Relaxed structures: K2CdTiO4

In K2CdTiO4, every Ti atom was replaced by Si, Zr or Sn. Each began in the structure of K2CdTiO4, and the atoms and the lattice relaxed within its symmetry.

K2CdTiO4 (I-4), relaxed in vdW-DF3-opt2 (Quantum ESPRESSO):
{"group": "I-4", "cell": {"a": 5.924, "c": 7.822}, "sites": [["Cd", "2b", 0, 0, 0.5], ["K", "2a", 0, 0, 0], ["K", "2d", 0, 0.5, 0.75], ["O", "8g", 0.1556, 0.289, 0.3742], ["Ti", "2c", 0, 0.5, 0.25]]}

K2CdSiO4 (I-4), relaxed in PBEsol (our DFT code):
{"group": "I-4", "cell": {"a": 5.756, "c": 7.588}, "sites": [["Cd", "2b", 0, 0, 0.5], ["K", "2a", 0, 0, 0], ["K", "2d", 0, 0.5, 0.75], ["O", "8g", 0.1377, 0.3018, 0.3676], ["Si", "2c", 0, 0.5, 0.25]]}

K2CdSiO4 (I-4), relaxed in LDA (VASP):
{"group": "I-4", "cell": {"a": 5.734, "c": 7.311}, "sites": [["Cd", "2b", 0, 0, 0.5], ["K", "2a", 0, 0, 0], ["K", "2d", 0, 0.5, 0.75], ["O", "8g", 0.1409, 0.3032, 0.3704], ["Si", "2c", 0, 0.5, 0.25]]}

K2CdSiO4 (I-4), relaxed in vdW-DF3-opt2 (Quantum ESPRESSO):
{"group": "I-4", "cell": {"a": 5.834, "c": 7.372}, "sites": [["Cd", "2b", 0, 0, 0.5], ["K", "2a", 0, 0, 0], ["K", "2d", 0, 0.5, 0.75], ["O", "8g", 0.1393, 0.3053, 0.3709], ["Si", "2c", 0, 0.5, 0.25]]}

K2CdSiO4 (I-4), relaxed in r2SCAN+D3(BJ)-ATM (our DFT code):
{"group": "I-4", "cell": {"a": 5.815, "c": 7.345}, "sites": [["Cd", "2b", 0, 0, 0.5], ["K", "2a", 0, 0, 0], ["K", "2d", 0, 0.5, 0.75], ["O", "8g", 0.1351, 0.3052, 0.3712], ["Si", "2c", 0, 0.5, 0.25]]}

K2CdZrO4 (I-4), relaxed in PBEsol (our DFT code):
{"group": "I-4", "cell": {"a": 5.901, "c": 8.534}, "sites": [["Cd", "2b", 0, 0, 0.5], ["K", "2a", 0, 0, 0], ["K", "2d", 0, 0.5, 0.75], ["O", "8g", 0.1664, 0.2724, 0.3732], ["Zr", "2c", 0, 0.5, 0.25]]}

K2CdZrO4 (I-4), relaxed in LDA (VASP):
{"group": "I-4", "cell": {"a": 5.906, "c": 8.048}, "sites": [["Cd", "2b", 0, 0, 0.5], ["K", "2a", 0, 0, 0], ["K", "2d", 0, 0.5, 0.75], ["O", "8g", 0.1717, 0.2744, 0.3771], ["Zr", "2c", 0, 0.5, 0.25]]}

K2CdZrO4 (I-4), relaxed in vdW-DF3-opt2 (Quantum ESPRESSO):
{"group": "I-4", "cell": {"a": 6.032, "c": 8.058}, "sites": [["Cd", "2b", 0, 0, 0.5], ["K", "2a", 0, 0, 0], ["K", "2d", 0, 0.5, 0.75], ["O", "8g", 0.1691, 0.2772, 0.3783], ["Zr", "2c", 0, 0.5, 0.25]]}

K2CdZrO4 (I-4), relaxed in r2SCAN+D3(BJ)-ATM (our DFT code):
{"group": "I-4", "cell": {"a": 6.033, "c": 8.0}, "sites": [["Cd", "2b", 0, 0, 0.5], ["K", "2a", 0, 0, 0], ["K", "2d", 0, 0.5, 0.75], ["O", "8g", 0.1664, 0.2768, 0.3792], ["Zr", "2c", 0, 0.5, 0.25]]}

K2CdSnO4 (I-4), relaxed in PBEsol (our DFT code):
{"group": "I-4", "cell": {"a": 6.016, "c": 7.939}, "sites": [["Cd", "2b", 0, 0, 0.5], ["K", "2a", 0, 0, 0], ["K", "2d", 0, 0.5, 0.75], ["O", "8g", 0.1695, 0.2737, 0.3757], ["Sn", "2c", 0, 0.5, 0.25]]}

K2CdSnO4 (I-4), relaxed in LDA (VASP):
{"group": "I-4", "cell": {"a": 5.984, "c": 7.62}, "sites": [["Cd", "2b", 0, 0, 0.5], ["K", "2a", 0, 0, 0], ["K", "2d", 0, 0.5, 0.75], ["O", "8g", 0.1745, 0.2734, 0.3772], ["Sn", "2c", 0, 0.5, 0.25]]}

K2CdSnO4 (I-4), relaxed in vdW-DF3-opt2 (Quantum ESPRESSO):
{"group": "I-4", "cell": {"a": 6.093, "c": 7.694}, "sites": [["Cd", "2b", 0, 0, 0.5], ["K", "2a", 0, 0, 0], ["K", "2d", 0, 0.5, 0.75], ["O", "8g", 0.1723, 0.2756, 0.3777], ["Sn", "2c", 0, 0.5, 0.25]]}

K2CdSnO4 (I-4), relaxed in r2SCAN+D3(BJ)-ATM (our DFT code):
{"group": "I-4", "cell": {"a": 6.069, "c": 7.688}, "sites": [["Cd", "2b", 0, 0, 0.5], ["K", "2a", 0, 0, 0], ["K", "2d", 0, 0.5, 0.75], ["O", "8g", 0.1681, 0.2762, 0.378], ["Sn", "2c", 0, 0.5, 0.25]]}

K2CdZrO4 (I-4), held on the lattice of K2CdTiO4, relaxed in r2SCAN (our DFT code):
{"group": "I-4", "cell": {"a": 5.907, "c": 7.943}, "sites": [["Cd", "2b", 0, 0, 0.5], ["K", "2a", 0, 0, 0], ["K", "2d", 0, 0.5, 0.75], ["O", "8g", 0.1737, 0.2745, 0.3776], ["Zr", "2c", 0, 0.5, 0.25]]}

K2CdZrO4 (I-4), held on the lattice of K2CdTiO4, relaxed in PBEsol (our DFT code):
{"group": "I-4", "cell": {"a": 5.787, "c": 8.277}, "sites": [["Cd", "2b", 0, 0, 0.5], ["K", "2a", 0, 0, 0], ["K", "2d", 0, 0.5, 0.75], ["O", "8g", 0.1755, 0.2715, 0.3738], ["Zr", "2c", 0, 0.5, 0.25]]}

K2CdZrO4 (I-4), held on the lattice of K2CdTiO4, relaxed in LDA (VASP):
{"group": "I-4", "cell": {"a": 5.788, "c": 7.853}, "sites": [["Cd", "2b", 0, 0, 0.5], ["K", "2a", 0, 0, 0], ["K", "2d", 0, 0.5, 0.75], ["O", "8g", 0.18, 0.2725, 0.3767], ["Zr", "2c", 0, 0.5, 0.25]]}

K2CdZrO4 (I-4), held on the lattice of K2CdTiO4, relaxed in vdW-DF3-opt2 (Quantum ESPRESSO):
{"group": "I-4", "cell": {"a": 5.924, "c": 7.821}, "sites": [["Cd", "2b", 0, 0, 0.5], ["K", "2a", 0, 0, 0], ["K", "2d", 0, 0.5, 0.75], ["O", "8g", 0.1771, 0.2758, 0.3786], ["Zr", "2c", 0, 0.5, 0.25]]}

K2CdZrO4 (I-4), held on the lattice of K2CdTiO4, relaxed in r2SCAN+D3(BJ)-ATM (our DFT code):
{"group": "I-4", "cell": {"a": 5.925, "c": 7.742}, "sites": [["Cd", "2b", 0, 0, 0.5], ["K", "2a", 0, 0, 0], ["K", "2d", 0, 0.5, 0.75], ["O", "8g", 0.1748, 0.2756, 0.3797], ["Zr", "2c", 0, 0.5, 0.25]]}
